Relaxed crystal structures

LiTiO2 (Fd-3m), relaxed in r2SCAN:
{"group": "Fd-3m", "origin": 2, "cell": {"a": 8.325}, "sites": [["Li", "16c", 0, 0, 0], ["Ti", "16d", 0.5, 0.5, 0.5], ["O", "32e", 0.2542, 0.2542, 0.2542]]}

NaTi8O13 (R-3), relaxed in r2SCAN:
{"group": "R-3", "cell": {"a": 7.709, "c": 13.986}, "sites": [["Na", "3a", 0, 0, 0], ["Ti", "6c", 0, 0, 0.2292], ["Ti", "18f", 0.0306, 0.2359, 0.4196], ["O", "3b", 0, 0, 0.5], ["O", "18f", 0.0338, 0.2186, 0.6714], ["O", "18f", 0.0725, 0.2381, 0.1605]]}

BiTi8O7 (Cmmm), relaxed in r2SCAN:
{"group": "Cmmm", "cell": {"a": 7.791, "b": 16.871, "c": 3.021}, "sites": [["Bi", "2a", 0, 0, 0], ["Ti", "4h", 0.328, 0, 0.5], ["Ti", "4j", 0, 0.2957, 0.5], ["Ti", "8p", 0.184, 0.1713, 0], ["O", "2b", 0.5, 0, 0], ["O", "4j", 0, 0.1778, 0.5], ["O", "8q", 0.1777, 0.3795, 0.5]]}

LiTiO2 (I41/amd), relaxed in r2SCAN:
{"group": "I4_1/amd", "origin": 2, "cell": {"a": 4.044, "c": 8.434}, "sites": [["Li", "4a", 0, 0.75, 0.125], ["Ti", "4b", 0, 0.25, 0.375], ["O", "8e", 0, 0.25, 0.126]]}
